Relaxed structures from a DFT study of interstitial N in a stack of orthorhombic Hf0.5Zr0.5O2 between W(001) electrodes

They can include metastable forms and reference structures, such as a clean host or a free molecule. Learned potentials proposed many of the starting structures, and made any amorphous part.

A periodic cell (Hf30NO120W78Zr30), relaxed in r2SCAN:
259
Lattice="11.3919 0 0 0.3881 11.6729 0 0.2704 -0.4301 26.0584" pbc="T T T"
W 10.164 6.859 0.029
W 9.447 11.383 0.046
W 10.832 2.34 0.074
W 3.926 3.24 0.085
W 8.264 4.177 0.051
W 8.645 1.943 1.423
W 10.515 4.635 1.425
W 7.944 6.446 1.448
W 9.771 9.098 1.442
W 2.769 9.979 1.437
W 7.206 10.905 1.426
W 11.235 0.122 1.455
W 4.198 1.047 1.548
W 1.671 2.839 1.456
W 6.104 3.736 1.45
W 3.552 5.487 1.504
W 0.953 7.342 1.467
W 5.397 8.26 1.5
W 2.041 0.576 3.103
W 6.443 1.489 3.057
W 10.861 2.382 3.081
W 3.874 3.287 3.125
W 8.295 4.184 3.082
W 1.3 5.06 3.059
W 5.739 5.987 3.07
W 10.132 6.871 3.085
W 3.161 7.753 3.064
W 7.579 8.673 3.085
W 0.593 9.544 3.108
W 4.983 10.448 3.062
W 9.422 11.34 3.07
W 7.208 10.919 4.536
W 11.245 0.12 4.599
W 4.244 1.037 4.613
W 8.66 1.938 4.58
W 1.689 2.82 4.595
W 6.08 3.74 4.591
W 10.47 4.618 4.59
W 3.507 5.525 4.636
W 7.908 6.431 4.618
W 0.942 7.297 4.625
W 5.363 8.211 4.645
W 2.79 9.999 4.603
W 9.79 9.098 4.651
W 6.479 1.541 6.212
W 10.875 2.371 6.171
W 8.228 4.178 6.22
W 1.248 5.003 6.196
W 5.708 5.925 6.197
W 10.077 6.797 6.224
W 3.135 7.756 6.202
W 7.602 8.732 6.247
W 4.992 10.43 6.192
W 9.422 11.359 6.156
W 2.034 0.553 6.285
W 3.875 3.317 6.271
W 0.618 9.54 6.266
W 7.197 10.998 7.473
W 4.286 1.089 7.601
W 11.109 0.087 7.676
W 8.932 1.946 7.712
W 1.66 2.828 7.671
W 6.065 3.767 7.724
W 10.305 4.506 7.713
W 7.822 6.657 7.745
W 0.864 7.194 7.683
W 2.909 9.966 7.697
W 3.404 5.628 7.811
W 5.361 7.896 7.838
W 10.013 8.979 7.95
N 10.933 7.671 9.166
O 9.861 0.988 9.332
O 1.941 6.161 9.303
O 4.406 6.862 9.295
O 7.034 11.129 9.379
O 4.371 0.991 9.607
O 0.834 2.427 9.632
Hf 2.326 0.728 9.728
O 6.02 3.418 9.723
O 10.966 4.778 9.686
O 3.107 10.295 9.676
O 9.559 9.896 9.781
Hf 7.672 9.259 9.929
Hf 9.338 6.171 10.104
Hf 6.34 1.365 10.206
Hf 1.765 4.22 10.317
Hf 5.596 5.349 10.336
Hf 10.181 2.866 10.359
Hf 4.286 8.813 10.407
Hf 0.946 7.436 10.65
Hf 10.988 11.132 10.576
O 3.63 4.677 11.201
O 6.072 9.245 11.3
O 1.139 -0.037 11.387
O 2.596 2.254 11.393
O 8.002 2.289 11.357
O 7.402 5.963 11.442
O 11.8 9.275 11.439
O 9.389 4.476 11.523
O 7.091 -0.17 11.616
O 2.69 8.138 11.635
O 10.6 6.873 11.667
O 4.969 6.972 11.655
O 10.412 1.332 11.822
O 8.388 8.38 11.757
O 0.386 3.547 11.887
O 1.463 5.832 11.919
O 5.252 1.417 12.053
O 3.964 10.45 12.073
O 5.793 4.205 12.234
O 9.961 10.686 12.342
Zr 4.153 2.997 12.637
Zr 0.974 1.7 12.687
Zr 7.725 4.027 12.7
Zr 6.649 7.598 12.699
Zr 2.091 9.993 12.711
Zr 5.795 11.053 12.746
Zr 8.519 0.713 12.773
Zr 3.362 6.313 12.765
Zr 10.126 8.704 12.831
Zr 11.032 5.21 12.917
O 5.979 9.285 13.939
O 1.076 -0.031 13.959
O 2.638 2.118 13.972
O 7.958 2.361 14.014
O 3.455 4.625 13.961
O 0.58 9.12 14.033
O 7.107 -0.187 14.116
O 9.48 4.483 14.068
O 5.058 6.783 14.105
O 10.425 6.971 14.095
O 2.59 7.315 14.441
O 7.805 7.606 14.434
O 11.563 2.676 14.456
O 7.094 5.03 14.534
O 4.655 0.262 14.567
O 9.768 0.638 14.594
O 5.263 2.941 14.602
O 0.834 5.271 14.621
O 3.213 9.904 14.58
O 9.527 9.569 14.664
Hf 2.761 0.233 15.296
Hf 6.326 1.387 15.331
Hf 9.688 2.602 15.312
Hf 1.912 3.65 15.304
Hf 5.196 4.924 15.294
Hf 8.78 6.049 15.336
Hf 0.718 7.306 15.341
Hf 4.297 8.351 15.314
Hf 7.593 9.635 15.304
Hf 11.211 10.719 15.262
O 0.95 -0.241 16.539
O 2.501 1.924 16.528
O 3.405 4.441 16.536
O 10.332 6.764 16.541
O 5.825 9.106 16.525
O 7.874 2.119 16.572
O 9.4 4.285 16.578
O 4.938 6.608 16.639
O 11.854 8.951 16.647
O 7.34 11.271 16.587
O 0.747 3.669 17.042
O 8.244 8.644 17.034
O 10.088 10.711 17.008
O 5.208 1.368 17.088
O 10.331 1.686 17.055
O 5.852 4.02 17.099
O 7.659 6.039 17.116
O 1.371 6.349 17.108
O 3.147 8.36 17.052
O 3.756 10.996 17.088
Zr 8.636 0.543 17.818
Zr 0.826 1.604 17.844
Zr 11.026 5.197 17.787
Zr 10.098 8.707 17.832
Zr 5.641 11.023 17.841
Zr 4.127 2.907 17.871
Zr 7.721 3.991 17.876
Zr 3.235 6.362 17.894
Zr 6.542 7.576 17.871
Zr 2.056 9.892 17.898
O 10.428 6.988 18.998
O 7.061 -0.141 19.097
O 1.185 -0.033 19.118
O 2.582 2.21 19.093
O 9.539 4.473 19.139
O 3.554 4.677 19.102
O 5.959 9.357 19.105
O 7.999 2.329 19.176
O 5.09 6.883 19.271
O 0.577 9.177 19.362
O 9.806 0.615 19.502
O 9.46 9.793 19.451
O 4.665 0.331 19.609
O 11.522 2.619 19.564
O 0.856 5.268 19.569
O 7.844 7.682 19.577
O 3.353 9.847 19.612
O 5.29 2.919 19.681
O 7.074 4.98 19.666
O 2.654 7.315 19.672
Hf 8.846 6.097 20.327
Hf 0.676 7.235 20.255
Hf 7.609 9.689 20.252
Hf 2.832 0.067 20.445
Hf 6.446 1.354 20.422
Hf 9.664 2.567 20.413
Hf 1.794 3.643 20.357
Hf 5.155 5.018 20.373
Hf 4.347 8.373 20.624
Hf 11.122 10.758 20.568
O 10.411 6.706 21.454
O 2.531 1.828 21.639
O 7.56 11.2 21.606
O 9.459 4.324 21.734
O 3.28 4.441 21.651
O 6.183 8.937 21.718
O 1.47 11.213 21.685
O 7.94 2.207 21.773
O 10.293 1.025 21.872
O 4.854 6.522 21.891
O 10.422 9.557 21.928
O 0.556 3.416 22.025
O 5.788 3.9 22.022
O 7.674 6.263 22.026
O 1.315 6.456 22.017
O 5.256 1.189 22.103
O 4.099 10.785 22.099
O 3.113 8.283 22.278
Zr 4.158 2.785 22.546
Zr 7.604 4.303 22.725
Zr 0.776 1.343 22.752
Zr 11.177 5.307 22.781
Zr 3.054 6.288 23.041
Zr 6.02 10.957 22.974
Zr 6.404 7.41 23.343
Zr 8.865 1.204 23.497
Zr 2.843 9.876 23.623
Zr 10.186 8.907 23.916
O 6.931 0.642 24.038
O 1.513 5.026 23.993
O 8.038 8.452 23.976
O 0.92 9.193 24.025
O 1.915 0.282 24.103
O 6.575 5.422 24.133
O 10.339 6.608 24.109
O 5.186 9.368 24.109
O 9.742 10.979 24.096
O 10.832 1.867 24.204
O 8.48 3.233 24.206
O 3.794 3.292 24.337
W 6.423 0.776 25.919
W 1.721 4.984 25.906
W 5.139 10.176 25.929
W 2.401 0.06 26.037
W 5.957 5.786 25.956
W 3.599 7.086 25.985
W 7.811 8.242 26.034
W 0.895 9.154 26.041

A periodic cell (Hf30NO120W78Zr30), relaxed in r2SCAN:
259
Lattice="11.3919 0 0 0.3881 11.6729 0 0.2704 -0.4301 26.0584" pbc="T T T"
W 10.186 6.859 0.029
W 9.464 11.381 0.044
W 10.867 2.35 0.08
W 3.955 3.254 0.086
W 8.294 4.162 0.053
W 8.673 1.939 1.419
W 10.547 4.635 1.437
W 7.973 6.437 1.441
W 9.802 9.1 1.414
W 7.229 10.902 1.418
W 11.255 0.122 1.451
W 4.215 1.048 1.543
W 1.699 2.84 1.466
W 6.137 3.731 1.452
W 3.583 5.484 1.506
W 0.982 7.34 1.46
W 5.42 8.26 1.492
W 2.796 9.974 1.455
W 6.472 1.491 3.043
W 7.602 8.659 3.05
W 2.052 0.574 3.101
W 10.893 2.39 3.093
W 3.9 3.283 3.126
W 8.334 4.182 3.092
W 1.338 5.069 3.074
W 5.77 5.976 3.088
W 10.173 6.872 3.087
W 3.189 7.75 3.084
W 0.626 9.55 3.109
W 5.006 10.45 3.051
W 9.449 11.34 3.074
W 7.23 10.909 4.531
W 11.273 0.124 4.606
W 4.268 1.027 4.598
W 8.686 1.924 4.567
W 1.712 2.825 4.604
W 6.113 3.734 4.586
W 10.521 4.64 4.62
W 3.553 5.526 4.643
W 7.958 6.41 4.613
W 0.99 7.316 4.626
W 5.38 8.193 4.626
W 9.827 9.097 4.596
W 2.807 9.994 4.627
W 7.644 8.65 6.076
W 6.51 1.5 6.179
W 10.886 2.401 6.197
W 3.903 3.28 6.245
W 8.283 4.177 6.219
W 1.311 5.025 6.225
W 5 10.446 6.173
W 9.442 11.311 6.178
W 2.07 0.566 6.282
W 5.729 5.94 6.292
W 10.173 6.885 6.276
W 3.2 7.764 6.266
W 0.622 9.549 6.307
W 7.226 10.838 7.478
W 4.339 1.065 7.598
W 6.098 3.623 7.64
W 11.18 0.12 7.668
W 8.899 1.983 7.695
W 1.679 2.821 7.666
W 7.935 6.456 7.747
W 1.057 7.277 7.691
W 2.906 9.952 7.743
W 10.306 4.655 7.764
W 3.417 5.483 7.804
W 5.553 8.3 7.752
W 9.752 9.193 7.812
N 7.606 8.626 8.241
O 9.894 1.019 9.293
O 2.06 6.253 9.348
O 7.461 11.493 9.307
O 4.402 0.946 9.605
O 0.952 2.461 9.618
O 6.026 3.386 9.657
O 11.016 4.81 9.728
O 7.257 6.095 9.707
O 3.154 10.258 9.731
Hf 2.374 0.646 9.832
O 9.625 9.659 9.83
Hf 5.373 5.276 10.069
Hf 4.313 8.641 10.207
Hf 7.581 9.664 10.197
Hf 6.312 1.442 10.295
Hf 10.356 2.807 10.29
Hf 1.769 4.332 10.27
Hf 9.121 5.856 10.373
Hf 10.983 11.091 10.461
Hf 0.938 7.507 10.584
O 3.529 4.635 11.289
O 1.032 -0.048 11.361
O 4.966 6.874 11.428
O 10.487 6.969 11.403
O 5.817 9.317 11.351
O 11.799 9.281 11.389
O 2.629 2.109 11.452
O 7.851 2.198 11.472
O 9.381 4.222 11.527
O 2.705 8.157 11.628
O 7.387 11.341 11.623
O 10.38 1.386 11.818
O 0.482 3.566 11.895
O 1.388 5.933 11.894
O 8.215 8.6 11.921
O 5.278 1.428 12.129
O 5.778 4.229 12.157
O 7.849 6.028 12.244
O 9.955 10.716 12.266
O 3.771 10.921 12.251
Zr 0.957 1.671 12.697
Zr 4.12 2.989 12.669
Zr 3.346 6.308 12.712
Zr 6.599 7.562 12.738
Zr 10.096 8.731 12.749
Zr 2.071 10.005 12.692
Zr 8.482 0.677 12.79
Zr 7.641 3.987 12.794
Zr 5.672 11.058 12.821
Zr 11.02 5.179 12.924
O 1.016 -0.041 13.97
O 2.614 2.108 14.009
O 3.417 4.63 13.97
O 5.016 6.771 14.015
O 10.411 6.971 13.961
O 0.534 9.125 13.996
O 5.905 9.285 13.977
O 7.064 -0.171 14.123
O 7.946 2.332 14.08
O 9.485 4.455 14.084
O 2.567 7.297 14.423
O 11.544 2.667 14.457
O 9.744 0.626 14.578
O 5.232 2.932 14.599
O 0.794 5.261 14.592
O 7.67 7.605 14.577
O 9.483 9.563 14.61
O 3.167 9.881 14.604
O 4.643 0.251 14.684
O 7.056 4.925 14.689
Hf 11.184 10.705 15.247
Hf 2.716 0.222 15.294
Hf 9.674 2.595 15.321
Hf 1.884 3.637 15.31
Hf 5.14 4.906 15.317
Hf 8.725 6.036 15.301
Hf 0.684 7.317 15.288
Hf 4.271 8.344 15.302
Hf 7.563 9.632 15.304
Hf 6.314 1.387 15.358
O 0.918 -0.249 16.541
O 2.473 1.916 16.543
O 3.371 4.429 16.549
O 10.3 6.771 16.465
O 5.782 9.116 16.543
O 7.855 2.122 16.606
O 9.382 4.283 16.58
O 4.907 6.61 16.598
O 11.831 8.945 16.615
O 7.321 11.275 16.595
O 0.713 3.662 17.04
O 10.059 10.705 16.992
O 5.206 1.376 17.134
O 10.311 1.672 17.061
O 5.805 4.026 17.139
O 7.664 6.044 17.147
O 1.342 6.349 17.067
O 3.128 8.352 17.055
O 8.213 8.681 17.064
O 3.718 11.007 17.112
Zr 8.612 0.536 17.824
Zr 10.991 5.207 17.751
Zr 10.077 8.713 17.82
Zr 5.615 11.02 17.838
Zr 0.799 1.594 17.853
Zr 4.101 2.893 17.891
Zr 7.699 3.992 17.87
Zr 3.2 6.354 17.877
Zr 6.527 7.579 17.857
Zr 2.038 9.884 17.888
O 10.403 6.978 18.962
O 7.041 -0.153 19.099
O 1.138 -0.046 19.132
O 2.559 2.187 19.108
O 9.524 4.463 19.131
O 3.519 4.671 19.107
O 5.926 9.351 19.116
O 7.97 2.327 19.186
O 5.072 6.868 19.245
O 0.555 9.165 19.341
O 9.783 0.613 19.508
O 0.837 5.264 19.54
O 9.454 9.79 19.455
O 4.653 0.324 19.624
O 11.508 2.612 19.578
O 7.82 7.68 19.579
O 3.326 9.845 19.616
O 5.251 2.914 19.715
O 7.062 4.966 19.684
O 2.638 7.31 19.656
Hf 0.657 7.223 20.229
Hf 7.592 9.687 20.244
Hf 8.826 6.093 20.312
Hf 2.813 0.07 20.438
Hf 6.43 1.347 20.426
Hf 9.641 2.572 20.409
Hf 1.78 3.649 20.352
Hf 5.136 5.011 20.368
Hf 4.344 8.367 20.597
Hf 11.124 10.763 20.552
O 10.399 6.707 21.433
O 2.524 1.83 21.642
O 7.551 11.196 21.602
O 9.454 4.324 21.73
O 3.268 4.449 21.655
O 6.173 8.936 21.715
O 1.468 11.204 21.7
O 7.934 2.207 21.78
O 10.292 1.031 21.873
O 4.849 6.526 21.877
O 10.434 9.556 21.924
O 0.559 3.431 22.034
O 5.776 3.913 22.032
O 7.676 6.266 22.027
O 1.307 6.453 21.995
O 5.26 1.197 22.122
O 4.097 10.804 22.096
O 3.111 8.287 22.264
Zr 4.15 2.789 22.546
Zr 7.598 4.304 22.722
Zr 0.773 1.351 22.752
Zr 11.172 5.313 22.768
Zr 3.049 6.297 23.023
Zr 6.017 10.958 22.974
Zr 6.404 7.416 23.331
Zr 8.872 1.209 23.5
Zr 2.833 9.896 23.589
Zr 10.196 8.913 23.888
O 6.946 0.629 24.035
O 1.508 5.05 23.998
O 8.044 8.458 23.963
O 0.921 9.194 24.018
O 1.918 0.299 24.105
O 6.573 5.429 24.128
O 10.355 6.62 24.108
O 5.179 9.365 24.103
O 9.763 10.98 24.093
O 10.84 1.875 24.211
O 8.486 3.24 24.204
O 3.787 3.291 24.341
W 6.432 0.775 25.914
W 1.751 4.981 25.907
W 5.135 10.177 25.919
W 2.415 0.039 26.03
W 5.985 5.783 25.958
W 3.617 7.081 25.993
W 7.82 8.234 26.02
W 0.946 9.159 26.036

A periodic cell (Hf30NO120W78Zr30), relaxed in r2SCAN:
259
Lattice="11.3919 0 0 0.3881 11.6729 0 0.2704 -0.4301 26.0584" pbc="T T T"
W 10.152 6.872 0.022
W 9.44 11.382 0.045
W 10.843 2.354 0.075
W 3.932 3.248 0.076
W 8.263 4.167 0.052
W 8.647 1.948 1.419
W 10.514 4.641 1.416
W 7.941 6.447 1.431
W 0.946 7.347 1.441
W 9.772 9.111 1.427
W 7.203 10.917 1.42
W 11.231 0.129 1.454
W 4.192 1.055 1.547
W 1.674 2.841 1.456
W 6.106 3.737 1.45
W 3.549 5.484 1.488
W 5.394 8.268 1.466
W 2.766 9.984 1.456
W 3.153 7.752 3.045
W 7.568 8.676 3.047
W 4.978 10.462 3.042
W 2.033 0.58 3.097
W 6.449 1.495 3.054
W 10.859 2.387 3.086
W 3.878 3.285 3.121
W 8.296 4.185 3.089
W 1.3 5.065 3.051
W 5.735 5.983 3.066
W 10.131 6.882 3.074
W 0.589 9.558 3.102
W 9.423 11.346 3.069
W 7.204 10.931 4.537
W 11.252 0.126 4.602
W 4.255 1.043 4.603
W 8.657 1.931 4.576
W 1.686 2.825 4.594
W 6.085 3.74 4.602
W 10.483 4.634 4.582
W 3.514 5.52 4.605
W 7.905 6.426 4.592
W 0.936 7.321 4.593
W 5.338 8.218 4.579
W 9.775 9.104 4.623
W 2.77 10.004 4.634
W 7.546 8.682 6.123
W 6.487 1.529 6.229
W 10.863 2.39 6.187
W 8.25 4.177 6.227
W 1.28 5.029 6.192
W 5.664 5.968 6.247
W 10.143 6.845 6.228
W 3.109 7.709 6.165
W 4.998 10.475 6.159
W 9.431 11.359 6.157
W 2.05 0.581 6.275
W 3.888 3.29 6.254
W 0.581 9.554 6.297
W 7.291 10.888 7.512
W 4.298 1.084 7.598
W 7.954 6.496 7.645
W 5.221 8.274 7.633
W 11.194 0.153 7.654
W 8.878 1.937 7.694
W 1.674 2.839 7.664
W 6.09 3.8 7.728
W 10.336 4.609 7.714
W 1.003 7.286 7.671
W 3.311 5.469 7.758
W 2.912 9.84 7.776
W 9.508 8.939 7.885
N 8.609 7.715 9.2
O 9.91 1.026 9.298
O 2.07 6.197 9.329
O 5.95 8.339 9.423
O 6.838 11.1 9.388
O 4.345 1.04 9.6
O 0.894 2.482 9.634
O 6.016 3.338 9.729
O 11.023 4.809 9.713
O 3.109 10.373 9.684
Hf 2.317 0.761 9.756
O 9.604 9.977 9.851
Hf 9.164 5.979 10.143
Hf 6.329 1.323 10.231
Hf 7.68 9.418 10.23
Hf 10.295 2.863 10.291
Hf 1.789 4.299 10.289
Hf 5.595 5.206 10.395
Hf 0.97 7.509 10.537
Hf 4.295 8.956 10.52
Hf 11.019 11.183 10.546
O 3.617 4.626 11.256
O 1.144 -0.018 11.42
O 2.62 2.177 11.437
O 7.9 2.206 11.441
O 7.387 5.942 11.427
O 10.556 6.938 11.428
O 0.437 9.293 11.364
O 4.895 6.934 11.476
O 9.4 4.348 11.559
O 2.696 8.175 11.62
O 6.032 9.271 11.618
O 7.552 11.351 11.612
O 10.407 1.384 11.803
O 0.471 3.576 11.919
O 1.438 5.918 11.864
O 5.275 1.342 12.08
O 8.32 8.484 12.06
O 3.942 10.501 12.085
O 5.802 4.131 12.226
O 10.115 10.737 12.419
Zr 0.969 1.702 12.708
Zr 4.14 2.938 12.669
Zr 7.734 3.937 12.749
Zr 3.331 6.306 12.725
Zr 2.068 10.014 12.722
Zr 8.537 0.671 12.803
Zr 11.01 5.243 12.835
Zr 6.583 7.571 12.775
Zr 10.184 8.721 12.772
Zr 5.803 11.032 12.829
O 3.459 4.613 13.95
O 1.06 -0.035 13.982
O 2.634 2.11 14.004
O 5.027 6.771 14.034
O 10.421 6.972 13.984
O 0.593 9.1 14.014
O 7.105 -0.192 14.135
O 7.98 2.335 14.059
O 9.493 4.486 14.062
O 5.928 9.267 14.083
O 2.594 7.3 14.436
O 11.564 2.641 14.487
O 7.071 4.999 14.516
O 0.82 5.26 14.549
O 7.71 7.559 14.549
O 4.645 0.251 14.62
O 9.758 0.629 14.626
O 5.266 2.913 14.606
O 3.198 9.899 14.588
O 9.528 9.527 14.662
Hf 2.741 0.224 15.324
Hf 9.705 2.589 15.341
Hf 1.89 3.657 15.299
Hf 5.173 4.9 15.289
Hf 8.758 6.02 15.335
Hf 0.71 7.287 15.301
Hf 4.297 8.351 15.321
Hf 7.609 9.594 15.342
Hf 11.198 10.695 15.253
Hf 6.323 1.367 15.373
O 0.935 -0.256 16.548
O 2.489 1.919 16.545
O 3.395 4.425 16.529
O 10.331 6.746 16.482
O 7.867 2.098 16.602
O 9.377 4.27 16.582
O 4.926 6.593 16.601
O 11.855 8.931 16.628
O 5.806 9.087 16.598
O 7.33 11.248 16.606
O 0.721 3.662 17.027
O 10.081 10.698 16.998
O 5.202 1.349 17.116
O 10.321 1.674 17.082
O 5.84 4.001 17.086
O 7.652 6.015 17.125
O 1.366 6.325 17.063
O 3.142 8.349 17.059
O 8.243 8.63 17.07
O 3.742 10.987 17.107
Zr 8.63 0.519 17.838
Zr 11.008 5.19 17.772
Zr 10.108 8.705 17.83
Zr 0.819 1.589 17.856
Zr 4.113 2.892 17.875
Zr 7.703 3.97 17.889
Zr 3.222 6.351 17.875
Zr 6.54 7.556 17.887
Zr 2.048 9.877 17.902
Zr 5.632 10.995 17.864
O 10.421 6.971 18.969
O 7.05 -0.155 19.112
O 1.172 -0.046 19.126
O 2.572 2.199 19.102
O 9.531 4.46 19.136
O 3.543 4.667 19.092
O 5.95 9.343 19.148
O 7.991 2.316 19.192
O 5.078 6.865 19.258
O 0.561 9.162 19.356
O 9.453 9.794 19.435
O 9.798 0.604 19.516
O 0.851 5.256 19.54
O 4.655 0.321 19.624
O 11.514 2.609 19.566
O 7.837 7.67 19.594
O 3.343 9.836 19.616
O 5.284 2.91 19.676
O 7.062 4.969 19.67
O 2.645 7.305 19.651
Hf 0.673 7.214 20.237
Hf 8.837 6.083 20.329
Hf 7.613 9.677 20.273
Hf 6.436 1.344 20.433
Hf 9.658 2.562 20.421
Hf 1.783 3.638 20.357
Hf 5.138 5.003 20.372
Hf 2.823 0.057 20.451
Hf 4.35 8.361 20.617
Hf 11.111 10.748 20.577
O 10.409 6.701 21.436
O 2.521 1.822 21.643
O 3.275 4.429 21.642
O 7.55 11.194 21.615
O 9.448 4.322 21.733
O 6.174 8.925 21.732
O 1.46 11.195 21.695
O 7.934 2.202 21.781
O 10.287 1.021 21.877
O 4.846 6.514 21.882
O 10.375 9.558 21.922
O 0.543 3.414 22.019
O 5.776 3.888 22.02
O 7.67 6.256 22.03
O 1.312 6.433 21.995
O 5.248 1.186 22.114
O 4.092 10.783 22.098
O 3.101 8.274 22.266
Zr 4.145 2.779 22.556
Zr 7.59 4.298 22.727
Zr 0.767 1.341 22.754
Zr 11.166 5.307 22.778
Zr 3.047 6.283 23.038
Zr 6.009 10.954 22.986
Zr 6.392 7.407 23.343
Zr 8.861 1.208 23.504
Zr 2.824 9.874 23.603
Zr 10.17 8.913 23.923
O 6.93 0.641 24.036
O 1.499 5.026 23.985
O 8.023 8.462 23.962
O 0.903 9.199 24.012
O 1.913 0.287 24.098
O 6.558 5.417 24.129
O 10.335 6.616 24.098
O 5.158 9.365 24.108
O 9.749 10.988 24.095
O 10.833 1.876 24.206
O 8.482 3.238 24.204
O 3.773 3.322 24.336
W 6.405 0.79 25.91
W 1.725 4.977 25.898
W 5.114 10.189 25.921
W 2.398 0.047 26.026
W 5.95 5.777 25.957
W 3.582 7.083 25.976
W 7.814 8.254 26.016
W 0.911 9.162 26.029
